Relaxed point defects in Sb3AsS6 (Pmc21)

Each is one defect in a periodic cell, named by the atoms that it adds and removes. Nearby atoms may have rearranged, and its site needn't be the most stable one. Unless it was free, the lattice is the bulk crystal's, which may come from another functional.

P in place of one S atom (As6PS35Sb18, charge -1), loosely relaxed in r2SCAN+rVV10:
60
Lattice="0 -11.0605 0 -11.2973 0 0 0 0 -11.5285" pbc="T T T"
Sb -7.526 -10.178 -11.512
Sb -3.741 -10.179 -11.517
S -7.478 -4.232 -11.396
S -3.832 -4.241 -11.398
S -0.005 -4.227 -11.372
S -5.63 -8.89 -10.464
S -9.403 -8.819 -10.473
S -1.85 -8.831 -10.475
Sb -5.644 -2.56 -10.289
Sb -9.477 -2.36 -10.188
Sb -1.812 -2.36 -10.183
S 0 -0.698 -9.559
S -7.555 -0.667 -9.538
S -3.736 -0.666 -9.541
S -5.635 -6.097 -8.573
S -1.862 -6.107 -8.55
S -9.407 -6.109 -8.548
Sb -11.284 -7.947 -7.857
Sb -7.525 -7.913 -7.862
Sb -3.75 -7.908 -7.862
S -7.517 -3.509 -7.557
S -3.732 -3.508 -7.559
S -11.272 -3.52 -7.539
S -9.4 -9.614 -6.752
S -1.885 -9.613 -6.751
S -5.644 -9.608 -6.74
As -9.372 -4.77 -6.713
As -5.626 -4.776 -6.725
As -1.877 -4.767 -6.716
Sb -0.016 -0.956 -5.842
Sb -7.545 -0.925 -5.786
Sb -3.787 -0.928 -5.788
S -11.295 -6.876 -5.615
S -7.52 -6.839 -5.641
S -3.77 -6.835 -5.642
S -9.438 -2.178 -4.699
S -5.669 -2.194 -4.701
S -1.898 -2.178 -4.7
Sb -9.438 -8.594 -4.464
Sb -5.649 -8.624 -4.458
Sb -1.861 -8.596 -4.466
S -0.005 -10.384 -3.863
S -7.533 -10.39 -3.816
S -3.774 -10.392 -3.818
S -5.657 -4.976 -2.853
S -9.424 -4.952 -2.809
S -1.89 -4.961 -2.809
Sb -7.574 -3.158 -2.074
Sb -3.754 -3.164 -2.077
Sb -0.019 -3.162 -2.049
P -0.012 -7.621 -1.909
S -7.569 -7.597 -1.838
S -3.769 -7.598 -1.834
As -9.429 -6.365 -1
As -1.886 -6.373 -0.999
As -5.66 -6.285 -1.016
S -9.408 -1.468 -0.978
S -1.903 -1.474 -0.977
S -5.648 -1.405 -0.95
Sb -11.277 -9.776 -0.303

P in place of one S atom (As6PS35Sb18, charge +1), loosely relaxed in r2SCAN+rVV10:
60
Lattice="0 -11.0605 0 -11.2973 0 0 0 0 -11.5285" pbc="T T T"
S -0.065 -4.337 -11.497
S -3.77 -4.134 -11.321
S -7.536 -4.128 -11.21
S -1.869 -8.789 -10.676
S -9.405 -8.839 -10.543
S -5.653 -8.912 -10.445
Sb -1.937 -2.35 -10.188
Sb -5.525 -2.473 -10.149
Sb -9.28 -2.374 -10.088
S -3.742 -0.643 -9.689
S -7.54 -0.636 -9.513
S -0.024 -0.564 -9.528
S -9.431 -6.113 -8.599
S -5.642 -6.104 -8.624
S -1.871 -6.11 -8.62
Sb -7.525 -7.909 -7.888
Sb -3.765 -7.934 -7.9
Sb -0.001 -7.931 -7.92
S -7.563 -3.501 -7.571
S -3.747 -3.503 -7.589
S -0.001 -3.486 -7.583
S -9.407 -9.634 -6.817
S -5.649 -9.635 -6.808
S -1.903 -9.627 -6.781
As -9.403 -4.779 -6.757
As -5.625 -4.816 -6.775
As -1.858 -4.774 -6.787
Sb -7.566 -0.965 -5.764
Sb -3.825 -0.962 -5.788
Sb -0.021 -0.989 -5.798
S -0.014 -6.885 -5.689
S -7.542 -6.812 -5.688
S -3.79 -6.834 -5.686
S -9.459 -2.221 -4.67
S -5.696 -2.239 -4.666
S -1.923 -2.207 -4.694
Sb -9.394 -8.654 -4.548
Sb -5.622 -8.631 -4.532
Sb -1.862 -8.615 -4.528
S -3.783 -10.385 -3.852
S -7.542 -10.407 -3.821
S -0.009 -10.368 -3.85
S -9.784 -5.413 -2.839
S -1.91 -4.87 -2.791
S -5.69 -4.96 -2.709
P -10.964 -7.065 -2.222
Sb -3.824 -3.201 -2.082
Sb -0.059 -3.022 -2.096
Sb -7.48 -3.081 -1.889
S -7.487 -7.685 -1.833
S -4.022 -7.66 -1.848
S -5.736 -1.491 -0.982
S -1.837 -1.418 -0.997
As -5.66 -6.45 -0.929
As -1.445 -6.007 -0.885
S -9.464 -1.453 -0.874
As -9.207 -6.583 -0.797
Sb -3.796 -9.873 -0.297
Sb -0.016 -10.257 -0.034
Sb -7.525 -10.154 -0.034

P in place of one S atom (As6PS35Sb18, charge -2, atomic moments summing to 0.5 μB), loosely relaxed in r2SCAN+rVV10:
60
Lattice="0 -11.0605 0 -11.2973 0 0 0 0 -11.5285" pbc="T T T"
Sb -3.747 -10.21 -11.484
S -7.514 -4.182 -11.365
S -3.765 -4.219 -11.361
S -0.006 -4.186 -11.359
P -9.408 -8.79 -10.519
S -5.625 -8.858 -10.446
S -1.878 -8.867 -10.434
Sb -9.392 -2.486 -10.292
Sb -5.654 -2.468 -10.257
Sb -1.836 -2.48 -10.261
S -11.272 -0.675 -9.567
S -7.535 -0.662 -9.583
S -3.756 -0.666 -9.507
S -9.403 -6.067 -8.553
S -5.633 -6.069 -8.579
S -1.874 -6.065 -8.583
Sb -11.276 -7.869 -7.904
Sb -7.519 -7.878 -7.898
Sb -3.748 -7.889 -7.881
S -11.275 -3.478 -7.592
S -7.505 -3.476 -7.597
S -3.746 -3.473 -7.599
S -9.409 -9.568 -6.776
S -5.633 -9.574 -6.768
S -1.885 -9.577 -6.767
As -5.642 -4.7 -6.757
As -1.882 -4.703 -6.755
As -9.412 -4.691 -6.721
Sb -7.537 -0.87 -5.837
Sb -3.783 -0.897 -5.815
Sb -0.029 -0.871 -5.837
S -11.289 -6.818 -5.646
S -7.529 -6.823 -5.642
S -3.759 -6.829 -5.642
S -9.431 -2.12 -4.768
S -5.671 -2.153 -4.725
S -1.896 -2.152 -4.725
Sb -5.65 -8.567 -4.49
Sb -1.88 -8.577 -4.492
Sb -9.411 -8.542 -4.5
S -7.536 -10.35 -3.862
S -0.001 -10.353 -3.863
S -3.771 -10.359 -3.843
S -5.667 -5.001 -2.82
S -1.88 -5.005 -2.814
S -9.422 -4.938 -2.814
Sb -7.632 -3.315 -2.158
Sb -11.221 -3.318 -2.148
Sb -3.778 -3.096 -2.02
S -3.769 -7.616 -1.85
S -0.04 -7.676 -1.789
S -7.512 -7.648 -1.808
As -5.67 -6.42 -1.039
As -1.941 -6.42 -1.03
S -9.408 -1.463 -1.005
S -5.596 -1.431 -0.964
S -1.928 -1.44 -0.962
As -9.467 -6.958 -0.581
Sb -0.022 -10.166 -0.025
Sb -7.473 -10.146 -0.042

P in place of one S atom (As6PS35Sb18, atomic moments summing to 0.5 μB), relaxed in r2SCAN+rVV10:
60
Lattice="0 -11.0605 0 -11.2973 0 0 0 0 -11.5285" pbc="T T T"
S -7.508 -4.194 -11.37
S -3.798 -4.194 -11.375
S -0.006 -4.209 -11.376
S -9.412 -8.87 -10.487
S -5.631 -8.864 -10.462
S -1.84 -8.857 -10.516
Sb -9.4 -2.453 -10.236
Sb -5.648 -2.454 -10.246
Sb -1.892 -2.437 -10.24
S -7.535 -0.655 -9.569
S -3.761 -0.654 -9.571
S -0.002 -0.681 -9.574
S -9.405 -6.097 -8.584
S -5.639 -6.1 -8.578
S -1.873 -6.097 -8.583
Sb -11.288 -7.906 -7.873
Sb -7.524 -7.908 -7.862
Sb -3.76 -7.91 -7.865
S -11.277 -3.489 -7.583
S -7.509 -3.489 -7.575
S -3.75 -3.487 -7.58
S -9.411 -9.606 -6.754
S -1.88 -9.609 -6.753
As -9.393 -4.756 -6.753
As -1.869 -4.751 -6.756
S -5.646 -9.596 -6.747
As -5.634 -4.755 -6.75
Sb -7.552 -0.918 -5.779
Sb -3.788 -0.926 -5.786
Sb -0.021 -0.932 -5.805
S -7.538 -6.829 -5.641
S -3.76 -6.833 -5.644
S -0.001 -6.836 -5.647
S -9.437 -2.18 -4.694
S -5.673 -2.182 -4.685
S -1.908 -2.183 -4.7
Sb -9.419 -8.596 -4.486
Sb -5.648 -8.587 -4.481
Sb -1.881 -8.605 -4.483
S -7.539 -10.364 -3.819
S -3.776 -10.368 -3.823
S -0.008 -10.38 -3.846
S -9.45 -4.986 -2.789
S -5.66 -4.958 -2.802
S -1.877 -4.985 -2.798
Sb -7.547 -3.163 -2.072
Sb -3.772 -3.162 -2.077
Sb -0.012 -3.178 -2.087
P -0.028 -7.622 -1.856
S -7.555 -7.577 -1.806
S -3.804 -7.582 -1.813
As -9.451 -6.357 -0.95
As -1.901 -6.356 -0.964
As -5.674 -6.315 -0.971
S -9.423 -1.444 -0.972
S -5.656 -1.429 -0.989
S -1.885 -1.427 -0.978
Sb -11.274 -10.174 -0.036
Sb -7.506 -10.146 -0.024
Sb -3.759 -10.146 -0.032

Sn in place of one Sb atom (As6S36Sb17Sn, charge +1), loosely relaxed in r2SCAN+rVV10:
60
Lattice="0 -11.0605 0 -11.2973 0 0 0 0 -11.5285" pbc="T T T"
Sb -3.766 -10.137 -11.483
S -3.793 -4.255 -11.406
S -7.541 -4.227 -11.392
S -0.025 -4.219 -11.385
S -9.412 -8.831 -10.509
S -5.662 -8.842 -10.428
S -1.869 -8.845 -10.427
Sb -9.432 -2.447 -10.252
Sb -5.67 -2.451 -10.247
Sb -1.891 -2.448 -10.248
S -7.537 -0.681 -9.584
S -0.02 -0.681 -9.593
S -3.78 -0.677 -9.529
S -9.391 -6.076 -8.568
S -5.638 -6.077 -8.494
S -1.841 -6.068 -8.467
Sb -11.281 -7.923 -7.922
Sb -7.475 -7.927 -7.932
Sb -3.732 -7.92 -7.807
S -11.289 -3.468 -7.533
S -7.481 -3.476 -7.522
S -3.734 -3.496 -7.498
S -9.385 -9.79 -7.132
S -5.622 -9.576 -6.731
S -1.865 -9.575 -6.722
As -9.387 -4.763 -6.719
As -5.6 -4.742 -6.667
As -1.871 -4.71 -6.656
Sb -7.532 -0.985 -5.862
Sb -11.295 -0.979 -5.848
Sb -3.765 -0.844 -5.744
S -11.115 -7.003 -5.558
S -7.662 -6.998 -5.571
S -3.759 -6.831 -5.582
Sn -9.383 -8.837 -4.913
S -9.418 -2.186 -4.717
S -5.663 -2.103 -4.646
S -1.868 -2.099 -4.631
Sb -5.634 -8.565 -4.445
Sb -1.848 -8.575 -4.435
S -11.171 -10.281 -3.864
S -7.622 -10.303 -3.881
S -3.756 -10.34 -3.774
S -5.682 -4.955 -2.835
S -1.901 -4.955 -2.82
S -9.439 -4.948 -2.82
Sb -7.564 -3.156 -2.084
Sb -3.793 -3.154 -2.078
Sb -0.027 -3.164 -2.085
S -7.596 -7.578 -1.838
S -3.801 -7.566 -1.786
S -0.032 -7.573 -1.821
As -9.443 -6.323 -0.995
As -5.695 -6.292 -1.003
As -1.91 -6.303 -0.988
S -9.43 -1.438 -0.975
S -5.654 -1.437 -0.97
S -1.92 -1.444 -0.976
Sb -7.517 -10.122 -0.026
Sb -0.01 -10.106 -0.031

Sn in place of one Sb atom (As6S36Sb17Sn, charge -3), loosely relaxed in r2SCAN+rVV10:
60
Lattice="0 -11.0605 0 -11.2973 0 0 0 0 -11.5285" pbc="T T T"
Sb -3.735 -10.191 -11.522
S -7.547 -4.171 -11.31
S -11.281 -4.144 -11.321
S -3.778 -4.057 -11.323
S -9.41 -8.784 -10.601
S -1.878 -8.863 -10.464
S -5.617 -8.876 -10.447
Sb -9.387 -2.421 -10.217
Sb -5.664 -2.43 -10.216
Sb -1.84 -2.449 -10.211
S -7.543 -0.6 -9.55
S -11.267 -0.604 -9.549
S -3.754 -0.641 -9.54
S -5.643 -6.074 -8.661
S -9.413 -6.126 -8.58
S -1.869 -6.07 -8.635
Sb -3.764 -7.804 -7.923
Sb -7.561 -8.001 -7.828
Sb -11.239 -7.949 -7.842
S -11.245 -3.461 -7.615
S -7.565 -3.498 -7.621
S -3.715 -3.461 -7.599
S -9.391 -9.567 -6.764
S -5.647 -9.643 -6.804
S -1.9 -9.616 -6.796
As -5.703 -4.8 -6.801
As -9.422 -4.725 -6.79
As -1.896 -4.731 -6.8
Sb -3.794 -0.982 -5.82
Sb -7.552 -0.827 -5.774
S -7.453 -6.774 -5.677
S -0.051 -6.798 -5.669
S -3.759 -6.732 -5.721
Sb -0.023 -0.83 -5.745
S -5.683 -2.223 -4.754
S -1.896 -2.194 -4.712
S -9.436 -2.104 -4.687
Sb -5.668 -8.658 -4.484
Sb -1.885 -8.626 -4.528
Sn -9.406 -8.36 -4.296
S -7.467 -10.383 -3.802
S -3.771 -10.424 -3.835
S -0.063 -10.336 -3.793
S -9.464 -4.994 -2.853
S -5.607 -4.915 -2.74
S -1.955 -4.877 -2.711
Sb -7.584 -3.264 -2.054
Sb -11.263 -3.186 -2.053
Sb -3.788 -3.057 -2.051
S -7.038 -7.772 -1.941
S -0.342 -7.593 -1.882
S -3.695 -7.581 -1.837
As -9.585 -6.801 -1.311
As -5.557 -6.471 -0.99
S -9.405 -1.414 -0.962
As -2.008 -6.346 -0.923
S -5.698 -1.379 -0.935
S -1.863 -1.376 -0.936
Sb -11.286 -10.157 -0.029
Sb -7.476 -10.129 -0.05

Sn in place of one Sb atom (As6S36Sb17Sn, charge -2, atomic moments summing to 0.5 μB), loosely relaxed in r2SCAN+rVV10:
60
Lattice="0 -11.0605 0 -11.2973 0 0 0 0 -11.5285" pbc="T T T"
S -0.001 -4.161 -11.353
S -7.54 -4.188 -11.344
S -3.764 -4.107 -11.348
S -5.62 -8.869 -10.461
S -1.871 -8.871 -10.477
S -9.397 -8.822 -10.536
Sb -5.662 -2.454 -10.224
Sb -1.867 -2.467 -10.222
Sb -9.395 -2.435 -10.218
S -3.761 -0.663 -9.561
S -7.532 -0.629 -9.57
S -11.274 -0.634 -9.548
S -9.406 -6.118 -8.586
S -5.649 -6.082 -8.646
S -1.863 -6.074 -8.644
Sb -11.245 -7.937 -7.853
Sb -3.755 -7.824 -7.919
Sb -7.554 -7.974 -7.838
S -11.24 -3.472 -7.602
S -7.553 -3.488 -7.605
S -3.739 -3.48 -7.604
S -5.631 -9.617 -6.786
S -1.899 -9.61 -6.788
As -5.66 -4.798 -6.79
As -1.897 -4.772 -6.789
As -9.413 -4.734 -6.782
S -9.406 -9.55 -6.734
Sb -3.792 -0.965 -5.812
Sb -7.551 -0.851 -5.772
Sb -0.023 -0.87 -5.759
S -7.464 -6.787 -5.678
S -0.051 -6.795 -5.678
S -3.756 -6.736 -5.721
S -5.68 -2.218 -4.742
S -1.902 -2.214 -4.729
S -9.432 -2.12 -4.673
Sb -1.885 -8.65 -4.514
Sb -5.691 -8.645 -4.484
Sn -9.426 -8.416 -4.357
S -7.474 -10.377 -3.805
S -3.775 -10.414 -3.841
S -0.074 -10.369 -3.804
S -9.451 -4.975 -2.808
S -5.614 -4.924 -2.768
S -1.926 -4.91 -2.766
Sb -7.544 -3.19 -2.054
Sb -3.787 -3.105 -2.078
Sb 0.001 -3.141 -2.06
S -7.235 -7.654 -1.903
S -3.714 -7.601 -1.861
S -0.167 -7.566 -1.855
As -9.567 -6.502 -1.102
As -5.596 -6.439 -1.005
As -1.973 -6.352 -0.977
S -9.408 -1.422 -0.963
S -5.682 -1.42 -0.959
S -1.864 -1.395 -0.942
Sb -11.274 -10.174 -0.01
Sb -3.738 -10.173 -0.003
Sb -7.491 -10.12 -0.045

Sn in place of one Sb atom (As12S72Sb35Sn, charge -1), relaxed in r2SCAN+rVV10:
120
Lattice="11.2973 11.0605 0 11.2973 -11.0605 0 0 11.0605 -11.5285" pbc="T T T"
Sb 7.533 11.986 -11.527
Sb 3.751 12.068 -11.506
Sb 18.857 12.064 -11.506
S 7.532 6.822 -11.402
S 11.299 6.825 -11.393
S 15.065 6.82 -11.402
S 7.513 17.846 -11.41
S 11.298 17.885 -11.385
S 15.082 17.851 -11.408
S 9.354 2.256 -10.409
S 13.249 2.257 -10.413
S 9.42 13.243 -10.437
S 13.186 13.244 -10.438
S 5.676 13.271 -10.425
S 16.93 13.267 -10.424
Sb 5.619 8.59 -10.236
Sb 9.409 8.598 -10.241
Sb 13.193 8.597 -10.241
Sb 16.983 8.587 -10.234
Sb 1.851 8.652 -10.194
Sb 20.751 8.651 -10.192
S 11.297 -0.713 -9.562
S 3.761 10.391 -9.561
S 7.521 10.369 -9.566
S 11.3 10.372 -9.566
S 15.077 10.367 -9.567
S 18.839 10.389 -9.558
S 5.648 4.99 -8.571
S 9.415 4.982 -8.562
S 13.186 4.982 -8.561
S 16.954 4.99 -8.57
S 9.417 16.041 -8.564
S 13.185 16.041 -8.564
Sb 7.549 3.177 -7.868
Sb 11.299 3.156 -7.873
Sb 15.052 3.178 -7.868
Sb 7.526 14.232 -7.851
Sb 15.075 14.233 -7.851
Sb 11.301 14.235 -7.849
S 11.302 7.579 -7.552
S 11.302 -3.487 -7.535
S 3.768 7.586 -7.544
S 7.538 7.588 -7.549
S 15.065 7.587 -7.549
S 18.835 7.586 -7.542
S 5.649 1.471 -6.735
S 9.415 1.484 -6.747
S 13.185 1.484 -6.746
S 16.951 1.473 -6.734
As 1.887 6.307 -6.72
As 5.654 6.315 -6.73
As 9.414 6.315 -6.721
As 13.185 6.315 -6.72
As 16.946 6.315 -6.728
As 20.713 6.306 -6.72
S 9.417 12.537 -6.738
S 13.183 12.537 -6.739
Sb 7.534 -0.906 -5.784
Sb 11.299 -0.902 -5.786
Sb 15.063 -0.906 -5.783
Sb 11.299 10.148 -5.788
Sb 7.535 10.16 -5.779
Sb 15.061 10.159 -5.781
S 3.775 4.249 -5.629
S 11.3 4.245 -5.649
S 18.826 4.25 -5.629
S 7.537 4.252 -5.63
S 15.063 4.252 -5.63
S 11.301 15.311 -5.629
S 9.417 -2.161 -4.681
S 13.176 -2.162 -4.681
S 5.648 8.903 -4.678
S 9.416 8.898 -4.675
S 13.177 8.897 -4.674
S 16.946 8.902 -4.68
Sb 1.889 2.474 -4.468
Sb 5.656 2.483 -4.473
Sb 9.42 2.488 -4.474
Sb 13.179 2.488 -4.474
Sb 16.943 2.483 -4.47
Sb 20.712 2.474 -4.468
S 3.766 0.705 -3.808
S 7.538 0.708 -3.816
S 11.299 0.708 -3.817
S 15.059 0.709 -3.815
S 18.831 0.706 -3.806
S 11.299 11.761 -3.82
S 13.184 -4.951 -2.81
S 9.412 -4.949 -2.811
S 5.638 6.096 -2.822
S 9.419 6.092 -2.812
S 13.177 6.094 -2.811
S 16.959 6.095 -2.826
Sb 7.518 -3.151 -2.09
Sb 11.299 -3.16 -2.083
Sb 15.072 -3.152 -2.091
Sb 7.55 7.905 -2.076
Sb 11.295 7.919 -2.066
Sb 15.048 7.905 -2.076
S 11.296 -7.529 -1.83
S 3.754 3.49 -1.81
S 7.533 3.486 -1.796
S 11.298 3.482 -1.79
S 15.062 3.487 -1.796
S 18.838 3.493 -1.808
As 9.408 -6.298 -0.975
As 13.181 -6.306 -0.975
S 5.637 -1.463 -0.968
S 16.96 -1.466 -0.966
S 9.413 -1.448 -0.969
S 13.183 -1.448 -0.969
As 5.655 4.772 -0.985
As 9.413 4.765 -0.976
As 13.178 4.766 -0.976
As 16.935 4.775 -0.986
S 9.4 9.575 -0.971
S 13.195 9.576 -0.974
Sn 11.303 -10.065 -0.17
Sb 11.305 0.923 -0.005
Sb 15.076 0.925 0.001

One As vacancy (As5S36Sb18, net moment 1 μB), relaxed in r2SCAN+rVV10:
59
Lattice="0 -11.0605 0 -11.2973 0 0 -11.2973 -11.0605 -11.5285" pbc="T T T"
Sb -18.92 -21.285 -11.502
S -11.249 -15.279 -11.256
S -18.853 -15.227 -11.251
S -15.043 -15.18 -11.345
S -16.996 -19.87 -10.554
S -20.747 -19.806 -10.592
S -13.256 -19.875 -10.434
Sb -16.926 -13.611 -10.23
Sb -13.099 -13.468 -10.178
Sb -20.701 -13.431 -10.122
S -15.054 -11.734 -9.692
S -18.822 -11.673 -9.511
S -11.327 -11.636 -9.543
S -13.114 -17.22 -8.567
S -16.977 -17.144 -8.595
S -9.444 -17.149 -8.497
Sb -15.019 -8.009 -7.869
Sb -11.298 -7.968 -7.823
Sb -18.842 -7.835 -7.843
S -14.93 -14.631 -7.557
S -11.36 -14.504 -7.61
S -7.855 -14.379 -7.578
S -16.91 -9.645 -6.752
S -13.257 -9.599 -6.753
As -16.584 -16.072 -6.651
As -13.099 -15.838 -6.75
As -9.465 -15.677 -6.727
S -9.404 -9.684 -6.737
Sb -7.584 -12.187 -5.885
Sb -11.35 -11.996 -5.787
S -15.151 -6.641 -5.75
Sb -15.1 -12.027 -5.7
S -7.544 -6.884 -5.583
S -11.314 -6.956 -5.548
S -5.704 -13.362 -4.71
S -13.183 -13.308 -4.667
S -9.49 -13.19 -4.616
Sb -9.325 -8.622 -4.521
Sb -5.644 -8.855 -4.412
Sb -13.043 -8.614 -4.351
S -11.359 -10.399 -3.796
S -7.5 -10.439 -3.784
S -3.801 -10.537 -3.702
S -13.199 -4.931 -2.763
S -5.6 -4.868 -2.743
S -8.705 -5.942 -2.482
Sb -3.697 -3.18 -2.12
S -11.764 -7.786 -1.968
Sb -11.299 -3.091 -1.851
Sb -7.476 -3.126 -1.929
S -3.896 -7.537 -1.827
S -7.497 -7.341 -1.806
As -1.934 -6.446 -1.009
S -5.745 -1.472 -0.97
S -1.762 -1.488 -1.028
As -5.542 -6.21 -0.904
S -9.427 -1.339 -0.907
Sb -11.339 -10.028 -0.052
Sb -3.797 -10.045 -0.046
